Relaxed structures from a DFT study of an adatom of Te on free-standing monolayer 2H-MoS2

They can include metastable forms and reference structures, such as a clean host or a free molecule. Learned potentials proposed many of the starting structures, and made any amorphous part.

A slab (Mo36S72Te, charge -1, net moment 1 μB), relaxed in HSE06:
109
Lattice="18.902 0 0 -9.451 16.3696 0 0 0 19" pbc="T T F"
S -0.003 1.813 6.741
S 3.149 1.818 6.741
S 6.3 1.817 6.741
S 9.451 1.817 6.742
S 12.602 1.819 6.741
S 15.753 1.811 6.743
S -1.576 4.541 6.745
S 1.573 4.546 6.742
S 4.724 4.547 6.741
S 7.876 4.547 6.742
S 11.028 4.548 6.742
S 14.179 4.546 6.742
S -3.15 7.275 6.745
S -0.001 7.275 6.744
S 3.149 7.276 6.743
S 6.3 7.277 6.742
S 9.452 7.277 6.742
S 12.603 7.277 6.743
S -4.725 10.004 6.745
S -1.575 10.004 6.745
S 1.575 10.005 6.745
S 4.726 10.007 6.743
S 7.876 10.005 6.741
S 11.027 10.006 6.743
S -6.306 12.734 6.745
S -3.151 12.731 6.744
S 0.001 12.731 6.744
S 3.155 12.735 6.745
S 6.305 12.738 6.742
S 9.446 12.737 6.743
S -7.882 15.46 6.741
S -4.728 15.458 6.742
S -1.575 15.458 6.743
S 1.578 15.459 6.742
S 4.733 15.462 6.743
S 7.878 15.46 6.707
Mo 3.15 0.002 8.288
Mo 6.3 -0.002 8.289
Mo 12.6 0.004 8.288
Mo 1.577 2.727 8.288
Mo 4.725 2.728 8.287
Mo 7.875 2.727 8.288
Mo 11.026 2.728 8.288
Mo 14.172 2.728 8.288
Mo 17.327 2.722 8.291
Mo -3.149 5.455 8.291
Mo -0.001 5.455 8.291
Mo 3.149 5.456 8.289
Mo 6.3 5.457 8.288
Mo 9.452 5.457 8.288
Mo 12.603 5.457 8.29
Mo -4.725 8.185 8.291
Mo -1.575 8.185 8.292
Mo 1.574 8.185 8.291
Mo 4.724 8.186 8.289
Mo 7.876 8.185 8.288
Mo 11.027 8.186 8.29
Mo -6.301 10.915 8.292
Mo -3.15 10.913 8.292
Mo 0 10.913 8.292
Mo 3.151 10.915 8.291
Mo 6.304 10.911 8.289
Mo 9.449 10.91 8.289
Mo -4.727 13.641 8.291
Mo -1.575 13.64 8.291
Mo 1.577 13.641 8.291
Mo 4.731 13.644 8.292
Mo 11.021 13.644 8.292
Mo 7.875 13.67 8.288
Mo 0.001 16.368 8.289
Mo 6.327 16.353 8.288
Mo 9.43 16.357 8.286
S -0.001 1.811 9.842
S 3.15 1.818 9.836
S 6.299 1.819 9.835
S 9.451 1.819 9.836
S 12.601 1.819 9.837
S 15.752 1.811 9.842
S -1.575 4.541 9.839
S 1.574 4.544 9.837
S 4.725 4.546 9.835
S 7.876 4.547 9.835
S 11.027 4.547 9.836
S 14.178 4.545 9.838
S -3.15 7.274 9.839
S 0 7.274 9.839
S 3.15 7.275 9.837
S 6.301 7.276 9.836
S 9.451 7.276 9.836
S 12.602 7.275 9.838
S -4.726 10.004 9.839
S -1.575 10.004 9.839
S 1.576 10.004 9.839
S 4.728 10.006 9.838
S 7.876 10.004 9.837
S 11.025 10.006 9.838
S -6.306 12.735 9.839
S -3.152 12.732 9.839
S 0.001 12.732 9.839
S 3.156 12.735 9.839
S 6.306 12.736 9.843
S 9.445 12.737 9.842
S -7.883 15.463 9.842
S -4.729 15.461 9.837
S -1.575 15.46 9.837
S 1.578 15.46 9.838
S 4.732 15.463 9.843
S 7.878 15.46 9.889
Te 7.888 15.455 12.293

A slab (Mo36S72Te, charge -2), relaxed in r2SCAN+rVV10:
109
Lattice="19.0338 0 0 -9.5169 16.4837 0 0 0 19" pbc="T T F"
S 7.933 15.569 6.617
S -0.005 1.811 6.718
S 3.171 1.831 6.708
S 6.344 1.829 6.708
S 9.518 1.829 6.708
S 12.691 1.832 6.708
S 15.866 1.809 6.719
S -1.586 4.565 6.713
S 1.581 4.576 6.709
S 4.756 4.58 6.708
S 7.931 4.579 6.708
S 11.107 4.58 6.708
S 14.282 4.577 6.708
S -3.17 7.326 6.711
S -0.001 7.325 6.711
S 3.169 7.329 6.708
S 6.343 7.329 6.708
S 9.52 7.329 6.708
S 12.694 7.329 6.708
S -4.758 10.076 6.711
S -1.586 10.074 6.71
S 1.587 10.076 6.711
S 4.759 10.081 6.709
S 7.932 10.075 6.708
S 11.104 10.08 6.708
S -6.356 12.828 6.713
S -3.174 12.82 6.711
S 0.002 12.82 6.711
S 3.185 12.828 6.713
S 6.362 12.836 6.718
S 9.499 12.837 6.719
S -7.951 15.575 6.718
S -4.764 15.565 6.709
S -1.586 15.564 6.709
S 1.593 15.565 6.709
S 4.781 15.576 6.718
Mo 3.176 0.008 8.265
Mo 12.685 0.01 8.265
Mo 1.595 2.747 8.265
Mo 4.758 2.747 8.262
Mo 7.931 2.746 8.262
Mo 11.104 2.748 8.262
Mo 14.265 2.749 8.265
Mo 17.448 2.736 8.27
Mo -3.168 5.493 8.267
Mo -0.003 5.492 8.267
Mo 3.168 5.496 8.263
Mo 6.343 5.496 8.262
Mo 9.519 5.496 8.262
Mo 12.695 5.496 8.263
Mo -4.756 8.244 8.265
Mo -1.586 8.243 8.266
Mo 1.585 8.243 8.265
Mo 4.756 8.246 8.263
Mo 7.932 8.243 8.262
Mo 11.107 8.246 8.263
Mo -6.344 10.994 8.267
Mo -3.171 10.989 8.266
Mo 0 10.989 8.266
Mo 3.173 10.994 8.267
Mo 6.351 10.981 8.265
Mo 9.513 10.98 8.265
Mo -4.762 13.735 8.267
Mo -1.586 13.735 8.265
Mo 1.59 13.735 8.267
Mo 4.77 13.743 8.27
Mo 11.093 13.743 8.27
Mo 7.93 13.826 8.27
Mo 6.422 16.438 8.271
Mo 9.444 16.442 8.269
Mo -3.173 16.48 8.263
Mo 0.002 16.479 8.263
S -0.002 1.818 9.83
S 3.173 1.832 9.82
S 6.344 1.832 9.818
S 9.518 1.832 9.818
S 12.688 1.833 9.82
S 15.863 1.817 9.829
S -1.586 4.568 9.824
S 1.583 4.576 9.822
S 4.758 4.579 9.818
S 7.931 4.579 9.815
S 11.105 4.579 9.818
S 14.279 4.577 9.823
S -3.17 7.326 9.821
S -0.001 7.326 9.821
S 3.171 7.328 9.819
S 6.345 7.328 9.818
S 9.518 7.328 9.818
S 12.692 7.328 9.819
S -4.758 10.076 9.821
S -1.586 10.074 9.821
S 1.587 10.075 9.821
S 4.76 10.079 9.822
S 7.932 10.073 9.82
S 11.103 10.078 9.823
S -6.354 12.827 9.824
S -3.173 12.821 9.821
S 0.002 12.821 9.821
S 3.183 12.827 9.823
S 6.356 12.829 9.83
S 9.505 12.83 9.829
S -7.944 15.574 9.83
S -4.763 15.567 9.822
S -1.586 15.567 9.819
S 1.591 15.567 9.822
S 4.772 15.574 9.83
S 7.932 15.569 9.939
Te 7.938 15.57 12.383

A slab (Mo36S72Te, charge -2), relaxed in r2SCAN+rVV10:
109
Lattice="19.0338 0 0 -9.5169 16.4837 0 0 0 19" pbc="T T F"
S 0 1.821 6.707
S 3.168 1.825 6.701
S 6.342 1.829 6.7
S 9.517 1.829 6.699
S 12.693 1.829 6.7
S 15.867 1.824 6.701
S -1.582 4.573 6.706
S 1.583 4.574 6.706
S 4.754 4.579 6.701
S 7.929 4.58 6.699
S 11.106 4.58 6.7
S 14.28 4.579 6.701
S -3.17 7.327 6.705
S 0.001 7.326 6.706
S 3.171 7.327 6.705
S 6.343 7.33 6.701
S 9.517 7.33 6.7
S 12.692 7.329 6.701
S -4.76 10.078 6.706
S -1.585 10.073 6.706
S 1.587 10.073 6.706
S 4.762 10.079 6.706
S 7.935 10.081 6.701
S 11.1 10.081 6.701
S -6.353 12.825 6.707
S -3.178 12.82 6.706
S 0.001 12.818 6.705
S 3.179 12.82 6.706
S 6.354 12.826 6.707
S 9.517 12.834 6.691
S -7.942 15.561 6.691
S -4.766 15.566 6.701
S -1.587 15.564 6.701
S 1.589 15.564 6.701
S 4.768 15.567 6.701
S 7.943 15.561 6.69
Mo 9.518 11.009 8.245
Mo -6.361 16.474 8.245
Mo 6.364 16.473 8.245
Mo 6.344 -0.002 8.253
Mo 12.691 -0.001 8.253
Mo 1.588 2.74 8.261
Mo 4.757 2.746 8.253
Mo 7.93 2.746 8.253
Mo 11.105 2.746 8.253
Mo 14.278 2.746 8.253
Mo 17.446 2.74 8.261
Mo -3.169 5.494 8.259
Mo 0 5.495 8.261
Mo 3.17 5.494 8.259
Mo 6.342 5.496 8.255
Mo 9.517 5.495 8.253
Mo 12.693 5.496 8.255
Mo -4.757 8.244 8.259
Mo -1.585 8.242 8.261
Mo 1.586 8.242 8.261
Mo 4.758 8.244 8.259
Mo 7.931 8.244 8.253
Mo 11.104 8.244 8.253
Mo -3.171 10.988 8.261
Mo 0.001 10.988 8.261
Mo 3.172 10.989 8.261
Mo 6.352 10.991 8.261
Mo 12.683 10.991 8.26
Mo -4.763 13.741 8.26
Mo -1.587 13.734 8.259
Mo 1.589 13.734 8.259
Mo 4.764 13.741 8.261
Mo 11.081 13.749 8.266
Mo 7.954 13.75 8.266
Mo 0.001 16.48 8.255
Mo 9.516 16.457 8.266
S 0 1.817 9.818
S 3.169 1.821 9.815
S 6.343 1.83 9.807
S 9.517 1.831 9.809
S 12.692 1.83 9.808
S 15.866 1.82 9.816
S -1.585 4.573 9.815
S 1.586 4.573 9.815
S 4.757 4.576 9.812
S 7.931 4.579 9.809
S 11.104 4.579 9.809
S 14.278 4.576 9.812
S -3.172 7.326 9.814
S 0 7.326 9.818
S 3.173 7.326 9.814
S 6.347 7.329 9.812
S 9.517 7.329 9.808
S 12.688 7.329 9.812
S -4.762 10.077 9.815
S -1.585 10.073 9.818
S 1.587 10.073 9.818
S 4.764 10.077 9.815
S 7.939 10.082 9.815
S 11.097 10.082 9.816
S -6.356 12.827 9.818
S -3.177 12.822 9.815
S 0.001 12.821 9.814
S 3.179 12.823 9.815
S 6.357 12.828 9.818
S -4.769 15.569 9.815
S -1.589 15.568 9.812
S 1.59 15.568 9.812
S 4.77 15.57 9.816
S 9.517 12.87 9.878
S -7.972 15.544 9.877
S 7.976 15.541 9.88
Te 9.499 14.655 12.31

A slab (Mo36S72Te, charge -2), relaxed in HSE06:
109
Lattice="18.902 0 0 -9.451 16.3696 0 0 0 19" pbc="T T F"
S 7.877 15.459 6.616
S -0.005 1.789 6.72
S 3.149 1.818 6.703
S 6.3 1.816 6.699
S 9.452 1.815 6.699
S 12.602 1.818 6.702
S 15.758 1.789 6.721
S -1.575 4.529 6.707
S 1.57 4.54 6.702
S 4.722 4.547 6.699
S 7.876 4.547 6.698
S 11.03 4.548 6.699
S 14.183 4.54 6.702
S -3.148 7.272 6.702
S -0.001 7.272 6.702
S 3.147 7.277 6.699
S 6.298 7.278 6.698
S 9.453 7.277 6.698
S 12.605 7.277 6.699
S -4.727 10.007 6.702
S -1.575 10.004 6.701
S 1.577 10.006 6.702
S 4.729 10.012 6.702
S 7.876 10.005 6.702
S 11.024 10.011 6.702
S -6.315 12.74 6.707
S -3.154 12.732 6.702
S 0.004 12.732 6.702
S 3.166 12.741 6.707
S 6.323 12.751 6.719
S 9.43 12.751 6.72
S -7.904 15.47 6.721
S -4.733 15.458 6.702
S -1.575 15.456 6.7
S 1.584 15.458 6.702
S 4.755 15.47 6.721
Mo 4.727 2.729 8.246
Mo 7.876 2.727 8.244
Mo 11.025 2.729 8.246
Mo 3.146 5.457 8.247
Mo 6.299 5.458 8.244
Mo 9.453 5.457 8.244
Mo 12.607 5.457 8.246
Mo -4.723 8.186 8.247
Mo -1.574 8.185 8.248
Mo 1.574 8.185 8.247
Mo 4.723 8.188 8.246
Mo 7.876 8.184 8.245
Mo 11.029 8.188 8.246
Mo -3.15 10.913 8.248
Mo 0 10.913 8.248
Mo -1.575 13.639 8.247
Mo -3.151 16.365 8.247
Mo 0.002 16.364 8.247
Mo 3.157 0.011 8.253
Mo 12.595 0.012 8.253
Mo 1.588 2.726 8.253
Mo 14.163 2.727 8.253
Mo 17.328 2.717 8.26
Mo -3.147 5.453 8.251
Mo -0.003 5.453 8.251
Mo -6.302 10.917 8.25
Mo 3.152 10.917 8.25
Mo 6.309 10.903 8.252
Mo 9.444 10.902 8.252
Mo -4.73 13.64 8.251
Mo 1.58 13.64 8.251
Mo 4.735 13.646 8.26
Mo 11.018 13.646 8.26
Mo 7.876 13.735 8.268
Mo 6.387 16.32 8.269
Mo 9.367 16.322 8.268
S 0 1.806 9.813
S 3.155 1.821 9.799
S 6.302 1.818 9.793
S 9.451 1.817 9.793
S 12.596 1.822 9.799
S 15.753 1.806 9.812
S -1.575 4.538 9.801
S 1.573 4.544 9.799
S 4.725 4.548 9.792
S 7.876 4.547 9.789
S 11.027 4.548 9.792
S 14.179 4.545 9.799
S -3.149 7.275 9.795
S -0.001 7.274 9.795
S 3.149 7.276 9.793
S 6.3 7.276 9.792
S 9.452 7.275 9.792
S 12.604 7.276 9.793
S -4.725 10.005 9.795
S -1.575 10.003 9.795
S 1.576 10.005 9.795
S 4.727 10.007 9.798
S 7.876 9.998 9.798
S 11.025 10.006 9.798
S -6.308 12.736 9.801
S -3.151 12.731 9.795
S 0.002 12.731 9.795
S 3.159 12.736 9.801
S 6.311 12.738 9.812
S 9.441 12.738 9.811
S -7.886 15.466 9.812
S -4.728 15.459 9.799
S -1.575 15.458 9.794
S 1.579 15.459 9.799
S 4.737 15.466 9.811
S 7.876 15.459 9.944
Te 7.872 15.453 12.384

A slab (Mo36S72Te, charge +2), relaxed in HSE06:
109
Lattice="18.902 0 0 -9.451 16.3696 0 0 0 19" pbc="T T F"
S -0.014 1.814 6.807
S 3.154 1.831 6.797
S 6.307 1.817 6.796
S 9.451 1.818 6.798
S 12.6 1.822 6.8
S 15.75 1.818 6.809
S 1.572 4.54 6.805
S 4.723 4.548 6.797
S 7.877 4.55 6.794
S 11.029 4.544 6.794
S 14.172 4.545 6.799
S -1.58 4.55 6.802
S -3.151 7.274 6.8
S -0.008 7.274 6.8
S 3.146 7.28 6.795
S 6.301 7.275 6.792
S 9.448 7.272 6.794
S 12.602 7.275 6.797
S -4.732 10.003 6.805
S -1.581 10.01 6.805
S 1.573 10.005 6.8
S 4.719 10.005 6.796
S 7.874 10.005 6.798
S 11.029 9.997 6.795
S -6.298 12.733 6.813
S -3.156 12.735 6.815
S -0.009 12.735 6.806
S 3.148 12.739 6.802
S 6.304 12.737 6.807
S 9.441 12.723 6.798
S -7.878 15.46 6.847
S -4.726 15.458 6.813
S -1.577 15.465 6.805
S 1.575 15.46 6.802
S 4.72 15.463 6.804
S 7.873 15.474 6.809
Mo 4.733 2.728 8.349
Mo 7.876 2.732 8.346
Mo 11.023 2.73 8.347
Mo 3.149 5.464 8.347
Mo 6.299 5.457 8.343
Mo 9.454 5.454 8.344
Mo 12.598 5.457 8.347
Mo 1.57 8.183 8.347
Mo 4.727 8.184 8.344
Mo 7.874 8.185 8.344
Mo 11.023 8.181 8.345
Mo 3.148 10.918 8.348
Mo 6.294 10.91 8.348
Mo 9.456 10.906 8.349
Mo 3.175 0.034 8.36
Mo 6.304 0.007 8.355
Mo 9.452 0.001 8.352
Mo 12.597 0.005 8.352
Mo 18.876 0.016 8.37
Mo -1.577 2.738 8.358
Mo 1.571 2.716 8.356
Mo 14.174 2.729 8.352
Mo -0.003 5.455 8.351
Mo 15.745 5.456 8.351
Mo -4.726 8.183 8.35
Mo -1.58 8.188 8.351
Mo -3.157 10.914 8.359
Mo -0.001 10.913 8.352
Mo 12.595 10.905 8.355
Mo -4.73 13.644 8.375
Mo -1.581 13.647 8.36
Mo 1.57 13.643 8.353
Mo 4.725 13.644 8.353
Mo 11.01 13.6 8.36
Mo 7.883 13.651 8.359
Mo 6.291 16.365 8.36
S -0.013 1.83 9.915
S 3.161 1.84 9.909
S 6.311 1.827 9.902
S 9.45 1.823 9.898
S 12.596 1.824 9.901
S 15.745 1.823 9.904
S 1.577 4.547 9.898
S 11.026 4.547 9.898
S 14.169 4.549 9.9
S -1.581 4.558 9.904
S 4.726 4.552 9.894
S 7.877 4.553 9.893
S -3.152 7.274 9.901
S -0.004 7.276 9.899
S 3.149 7.281 9.896
S 6.301 7.274 9.894
S 9.446 7.271 9.893
S 12.598 7.274 9.896
S -4.733 9.995 9.904
S -1.576 10.005 9.903
S 1.577 10.001 9.898
S 4.72 10.001 9.897
S 7.872 10 9.894
S 11.023 9.989 9.903
S -6.303 12.721 9.917
S -3.145 12.728 9.915
S -0.003 12.732 9.904
S 3.148 12.734 9.901
S 6.301 12.729 9.9
S 9.438 12.712 9.91
S -7.839 15.435 9.882
S -4.72 15.468 9.918
S -1.572 15.47 9.905
S 1.575 15.461 9.902
S 4.713 15.459 9.906
S 7.861 15.466 9.916
Te -7.632 15.314 12.208

A slab (Mo36S72Te, charge +1, net moment 1 μB), relaxed in HSE06:
109
Lattice="18.902 0 0 -9.451 16.3696 0 0 0 19" pbc="T T F"
S -0.007 1.815 6.802
S 3.157 1.825 6.789
S 6.305 1.818 6.788
S 9.455 1.818 6.783
S 12.604 1.819 6.785
S 15.753 1.818 6.796
S -1.576 4.545 6.79
S 1.574 4.541 6.791
S 4.729 4.548 6.783
S 7.88 4.546 6.78
S 11.029 4.545 6.781
S 14.178 4.545 6.785
S -3.149 7.273 6.785
S 0 7.273 6.785
S 3.151 7.274 6.782
S 6.303 7.274 6.78
S 9.454 7.273 6.78
S 12.603 7.272 6.783
S -4.724 10 6.789
S -1.576 10.003 6.786
S 1.576 10.003 6.783
S 4.727 10.004 6.782
S 7.877 10 6.784
S 11.029 10 6.788
S -6.297 12.723 6.795
S -3.152 12.733 6.793
S 0 12.733 6.786
S 3.153 12.733 6.785
S 6.305 12.735 6.791
S 9.449 12.723 6.789
S -7.879 15.462 6.838
S -4.716 15.461 6.795
S -1.572 15.461 6.789
S 1.577 15.46 6.785
S 4.726 15.462 6.79
S 7.875 15.468 6.802
Mo 3.184 0.023 8.348
Mo 6.311 0.001 8.342
Mo 9.455 0.001 8.334
Mo 12.601 0.001 8.335
Mo 15.745 -0.002 8.347
Mo -1.577 2.735 8.347
Mo 1.578 2.724 8.345
Mo 4.732 2.734 8.337
Mo 7.881 2.73 8.332
Mo 11.028 2.728 8.332
Mo 14.175 2.729 8.338
Mo -3.152 5.456 8.335
Mo -0.001 5.456 8.337
Mo 3.154 5.457 8.333
Mo 6.305 5.457 8.329
Mo 9.454 5.455 8.329
Mo 12.602 5.455 8.332
Mo -4.724 8.18 8.334
Mo -1.575 8.183 8.334
Mo 1.576 8.183 8.331
Mo 4.727 8.184 8.329
Mo 7.878 8.181 8.329
Mo 11.028 8.179 8.332
Mo -3.15 10.911 8.338
Mo 0.001 10.912 8.333
Mo 3.152 10.912 8.331
Mo 6.302 10.91 8.333
Mo 9.449 10.904 8.337
Mo 12.605 10.903 8.342
Mo -4.726 13.642 8.346
Mo -1.573 13.642 8.338
Mo 1.577 13.641 8.334
Mo 4.726 13.642 8.337
Mo 7.88 13.641 8.345
Mo 11.023 13.6 8.348
Mo 18.873 0.016 8.367
S -7.85 15.445 9.844
S -0.008 1.842 9.901
S 3.166 1.837 9.892
S 6.312 1.827 9.885
S 9.455 1.821 9.881
S 12.598 1.82 9.884
S 15.743 1.824 9.892
S 7.88 4.549 9.878
S 11.027 4.547 9.879
S 14.174 4.549 9.884
S -1.579 4.558 9.888
S 1.579 4.552 9.885
S 4.733 4.556 9.881
S -3.149 7.274 9.883
S 0.002 7.277 9.882
S 3.153 7.277 9.879
S 6.303 7.274 9.877
S 9.451 7.27 9.878
S 12.602 7.27 9.881
S -4.72 9.993 9.886
S -1.572 10.001 9.883
S 1.577 10.002 9.879
S 4.726 10 9.879
S 7.872 9.993 9.881
S 11.025 9.989 9.885
S -6.291 12.712 9.895
S -3.144 12.728 9.888
S 0.004 12.73 9.883
S 3.15 12.729 9.882
S 6.298 12.726 9.885
S 9.443 12.709 9.892
S -4.704 15.462 9.895
S -1.563 15.46 9.886
S 1.576 15.46 9.883
S 4.714 15.458 9.888
S 7.852 15.456 9.902
Te -7.767 15.395 12.22

A slab (Mo36S72Te, charge -2), relaxed in HSE06:
109
Lattice="18.902 0 0 -9.451 16.3696 0 0 0 19" pbc="T T F"
S 7.881 15.463 6.617
S -0.008 1.793 6.718
S 3.147 1.818 6.703
S 6.299 1.816 6.7
S 9.452 1.816 6.701
S 12.602 1.82 6.703
S 15.756 1.788 6.723
S -1.576 4.531 6.708
S 1.569 4.541 6.703
S 4.722 4.548 6.7
S 7.876 4.547 6.7
S 11.029 4.549 6.701
S 14.182 4.543 6.702
S -3.149 7.273 6.703
S -0.002 7.273 6.703
S 3.147 7.278 6.701
S 6.298 7.278 6.701
S 9.454 7.278 6.701
S 12.605 7.278 6.701
S -4.727 10.007 6.703
S -1.575 10.004 6.702
S 1.577 10.007 6.703
S 4.729 10.013 6.703
S 7.876 10.005 6.703
S 11.024 10.011 6.702
S -6.315 12.74 6.708
S -3.154 12.732 6.703
S 0.004 12.733 6.703
S 3.166 12.741 6.708
S 6.325 12.752 6.721
S 9.426 12.752 6.723
S -7.902 15.467 6.718
S -4.734 15.459 6.703
S -1.575 15.457 6.701
S 1.584 15.459 6.703
S 4.754 15.472 6.721
Mo 4.725 2.728 8.247
Mo 7.875 2.727 8.246
Mo 11.025 2.73 8.247
Mo 3.146 5.458 8.248
Mo 6.298 5.457 8.246
Mo 9.452 5.458 8.246
Mo 12.606 5.459 8.248
Mo -4.724 8.186 8.249
Mo -1.575 8.186 8.249
Mo 1.574 8.186 8.249
Mo 4.722 8.189 8.248
Mo 7.876 8.184 8.247
Mo 11.03 8.189 8.248
Mo -3.15 10.913 8.249
Mo 0 10.914 8.249
Mo -1.575 13.64 8.249
Mo -3.152 16.366 8.248
Mo 0.002 16.365 8.248
Mo 3.153 0.01 8.253
Mo 12.596 0.014 8.253
Mo 1.585 2.726 8.253
Mo 14.161 2.73 8.253
Mo 17.326 2.719 8.26
Mo -3.147 5.454 8.252
Mo -0.004 5.454 8.252
Mo -6.302 10.918 8.252
Mo 3.152 10.918 8.252
Mo 6.309 10.902 8.253
Mo 9.445 10.9 8.253
Mo -4.73 13.64 8.252
Mo 1.58 13.641 8.252
Mo 4.736 13.648 8.26
Mo 11.017 13.646 8.26
Mo 7.874 13.743 8.269
Mo 6.388 16.318 8.27
Mo 9.376 16.327 8.266
S -0.002 1.808 9.812
S 3.153 1.821 9.799
S 6.3 1.818 9.793
S 9.45 1.818 9.794
S 12.596 1.823 9.8
S 15.751 1.806 9.811
S -1.576 4.539 9.802
S 1.572 4.544 9.799
S 4.724 4.547 9.793
S 7.875 4.547 9.791
S 11.027 4.549 9.794
S 14.179 4.546 9.801
S -3.149 7.275 9.797
S -0.001 7.275 9.797
S 3.149 7.277 9.795
S 6.299 7.276 9.794
S 9.452 7.276 9.794
S 12.603 7.277 9.795
S -4.726 10.006 9.797
S -1.575 10.004 9.796
S 1.576 10.006 9.796
S 4.727 10.008 9.8
S 7.876 9.998 9.8
S 11.026 10.007 9.801
S -6.309 12.736 9.802
S -3.152 12.732 9.797
S 0.002 12.732 9.796
S 3.16 12.738 9.802
S 6.311 12.739 9.813
S 9.439 12.739 9.811
S -7.887 15.465 9.812
S -4.73 15.46 9.799
S -1.575 15.459 9.795
S 1.579 15.46 9.8
S 4.736 15.466 9.813
S 7.883 15.465 9.944
Te 7.918 15.488 12.383

A slab (Mo36S72Te, charge +1, net moment 1 μB), relaxed in rev-vdW-DF2:
109
Lattice="19.0201 0 0 -9.5101 16.4719 0 0 0 19" pbc="T T F"
S -0.004 1.841 6.767
S 3.179 1.832 6.775
S 6.343 1.83 6.781
S 9.511 1.831 6.775
S 12.679 1.829 6.774
S 15.846 1.83 6.773
S -1.586 4.578 6.773
S 1.588 4.572 6.779
S 4.759 4.577 6.777
S 7.927 4.574 6.775
S 11.094 4.574 6.772
S 14.264 4.576 6.771
S -3.17 7.32 6.771
S 0.002 7.321 6.774
S 3.173 7.32 6.777
S 6.341 7.32 6.776
S 9.51 7.318 6.773
S 12.681 7.318 6.771
S -4.752 10.063 6.773
S -1.583 10.067 6.774
S 1.587 10.066 6.777
S 4.758 10.068 6.779
S 7.926 10.063 6.778
S 11.094 10.061 6.772
S -6.331 12.801 6.767
S -3.171 12.814 6.78
S 0.001 12.814 6.778
S 3.173 12.812 6.78
S 6.343 12.812 6.784
S 9.504 12.804 6.774
S -7.922 15.558 6.806
S -4.748 15.562 6.776
S -1.581 15.558 6.778
S 1.585 15.556 6.777
S 4.753 15.558 6.778
S 7.917 15.555 6.775
Mo 9.513 0.002 8.346
Mo 12.679 0.001 8.346
Mo 15.845 0.003 8.347
Mo 18.991 0.025 8.341
Mo 1.587 2.737 8.346
Mo 7.928 2.746 8.346
Mo 11.096 2.746 8.343
Mo 14.263 2.747 8.341
Mo 17.431 2.748 8.342
Mo 4.757 2.751 8.349
Mo -3.171 5.491 8.34
Mo 0 5.492 8.343
Mo 3.173 5.489 8.346
Mo 6.344 5.49 8.345
Mo 9.512 5.489 8.342
Mo 12.679 5.489 8.34
Mo -4.755 8.233 8.34
Mo -1.586 8.235 8.342
Mo 1.587 8.235 8.344
Mo 4.757 8.235 8.346
Mo 7.926 8.233 8.345
Mo 11.096 8.232 8.341
Mo -3.169 10.979 8.344
Mo 0 10.982 8.345
Mo 3.171 10.981 8.347
Mo 6.343 10.981 8.349
Mo 9.511 10.973 8.346
Mo 12.681 10.975 8.342
Mo -4.761 13.731 8.347
Mo -1.584 13.729 8.347
Mo 1.586 13.727 8.347
Mo 11.103 13.687 8.34
Mo -3.163 16.469 8.349
Mo 3.199 0.016 8.353
Mo 4.757 13.728 8.35
Mo 7.931 13.729 8.354
S -0.01 1.841 9.914
S 3.179 1.84 9.921
S 6.346 1.833 9.915
S 9.514 1.832 9.914
S 12.68 1.833 9.912
S 15.844 1.836 9.913
S -1.588 4.579 9.91
S 1.584 4.573 9.912
S 4.759 4.582 9.916
S 7.929 4.576 9.913
S 11.096 4.575 9.911
S 14.264 4.577 9.909
S -3.171 7.319 9.91
S 0 7.321 9.912
S 3.171 7.32 9.914
S 6.342 7.32 9.914
S 9.513 7.318 9.911
S 12.681 7.317 9.909
S -4.753 10.06 9.91
S -1.584 10.064 9.912
S 1.584 10.065 9.913
S 4.756 10.065 9.916
S 7.927 10.059 9.915
S 11.097 10.056 9.913
S -6.336 12.796 9.914
S -3.172 12.81 9.913
S 0.001 12.811 9.915
S 3.171 12.811 9.916
S 6.341 12.811 9.919
S 9.512 12.8 9.918
S -7.946 15.542 9.861
S -4.742 15.559 9.922
S -1.577 15.557 9.917
S 1.586 15.558 9.915
S 4.751 15.56 9.916
S 7.917 15.563 9.919
Te -8.033 15.487 12.233
